Relaxed surfaces of SrAlInTe4 (I222)

Miller indices refer to the conventional cell with roughly a = 8.4 Å, b = 8.3 Å, c = 7.0 Å. A slab's termination, or an adsorbate's site, needn't be the most stable one. Unless it was free, the lattice is the bulk crystal's, which may come from another functional.

A (010) slab with H added as an adsorbate (3 Al, 1 H, 3 In, 3 Sr and 12 Te atoms, net moment 1 μB), relaxed in r2SCAN with the first 12 atoms held:
22
Lattice="6.9451 0 0 0 8.4587 0 0 0 26.7647" pbc="T T F"
Te 5.436 2.646 6.397
Te 1.51 5.813 6.397
In 3.473 4.229 7.648
Al 0 4.229 7.867
Sr 0 0 8.188
Te 1.688 2.777 9.314
Te 5.257 5.682 9.314
Te 5.08 1.496 10.663
Te 1.866 6.962 10.663
In 0 0 12.132
Al 3.473 0 12.132
Sr 3.473 4.229 12.132
Te 1.866 1.495 13.603
Te 5.077 6.942 13.579
Te 1.759 5.662 14.892
Te 5.2 2.848 15.063
Sr 6.865 8.398 15.996
Al 0.083 4.244 16.325
H 2.287 1.769 16.737
In 3.661 4.608 16.9
Te 1.332 2.431 17.942
Te 6.006 5.924 18.055

A (010) slab with H added as an adsorbate (3 Al, 1 H, 3 In, 3 Sr and 12 Te atoms, net moment 1 μB), relaxed in r2SCAN with the first 12 atoms held:
22
Lattice="6.9451 0 0 0 8.4587 0 0 0 26.7647" pbc="T T F"
Te 5.436 2.646 6.397
Te 1.51 5.813 6.397
In 3.473 4.229 7.648
Al 0 4.229 7.867
Sr 0 0 8.188
Te 1.688 2.777 9.314
Te 5.257 5.682 9.314
Te 5.08 1.496 10.663
Te 1.866 6.962 10.663
In 0 0 12.132
Al 3.473 0 12.132
Sr 3.473 4.229 12.132
Te 1.846 1.51 13.605
Te 5.072 6.935 13.613
Te 2.052 5.917 14.831
Te 5.025 2.534 15.151
H 0.463 4.79 15.481
Sr 6.943 8.387 16.095
Al 6.599 3.964 16.687
In 3.312 4.214 16.701
Te 1.421 2.574 17.991
Te 5.272 5.755 18.034

A (010) slab with H added as an adsorbate (3 Al, 1 H, 3 In, 3 Sr and 12 Te atoms, net moment 1 μB), relaxed in r2SCAN with the first 12 atoms held:
22
Lattice="6.9451 0 0 0 8.4587 0 0 0 26.7647" pbc="T T F"
Te 5.436 2.646 6.397
Te 1.51 5.813 6.397
In 3.473 4.229 7.648
Al 0 4.229 7.867
Sr 0 0 8.188
Te 1.688 2.777 9.314
Te 5.257 5.682 9.314
Te 5.08 1.496 10.663
Te 1.866 6.962 10.663
In 0 0 12.132
Al 3.473 0 12.132
Sr 3.473 4.229 12.132
Te 1.875 1.497 13.603
Te 5.07 6.962 13.617
Te 1.502 5.677 14.698
Te 5.323 2.765 15.077
H 2.849 5.471 15.998
Sr 0.048 8.444 16.096
Al 0.161 4.156 16.447
In 3.809 4.166 17.047
Te 1.639 2.535 17.883
Te 5.898 5.809 18.103

A (010) slab with H added as an adsorbate (3 Al, 1 H, 3 In, 3 Sr and 12 Te atoms, net moment 1 μB), relaxed in r2SCAN with the first 12 atoms held:
22
Lattice="6.9451 0 0 0 8.4587 0 0 0 26.7647" pbc="T T F"
Te 5.436 2.646 6.397
Te 1.51 5.813 6.397
In 3.473 4.229 7.648
Al 0 4.229 7.867
Sr 0 0 8.188
Te 1.688 2.777 9.314
Te 5.257 5.682 9.314
Te 5.08 1.496 10.663
Te 1.866 6.962 10.663
In 0 0 12.132
Al 3.473 0 12.132
Sr 3.473 4.229 12.132
Te 1.868 1.491 13.617
Te 5.077 6.926 13.563
Te 1.757 5.639 14.837
Te 5.194 2.845 15.095
Sr 6.881 8.337 15.969
Al 0.132 4.202 16.308
In 3.707 4.695 16.882
Te 1.587 2.313 17.67
Te 6.119 5.878 18.075
H 0.765 2.625 19.08

A (010) slab (3 Al, 3 In, 3 Sr and 12 Te atoms), relaxed in r2SCAN with the first 12 atoms held:
21
Lattice="6.9451 0 0 0 8.4587 0 0 0 26.7647" pbc="T T F"
Te 5.436 2.646 6.397
Te 1.51 5.813 6.397
In 3.473 4.229 7.648
Al 0 4.229 7.867
Sr 0 0 8.188
Te 1.688 2.777 9.314
Te 5.257 5.682 9.314
Te 5.08 1.496 10.663
Te 1.866 6.962 10.663
In 0 0 12.132
Al 3.473 0 12.132
Sr 3.473 4.229 12.132
Te 1.865 1.495 13.602
Te 5.078 6.959 13.6
Te 5.253 2.782 14.948
Te 1.686 5.683 14.957
Sr 6.936 0 16.074
Al 6.94 4.23 16.402
In 3.468 4.227 16.619
Te 1.501 2.641 17.865
Te 5.432 5.812 17.872
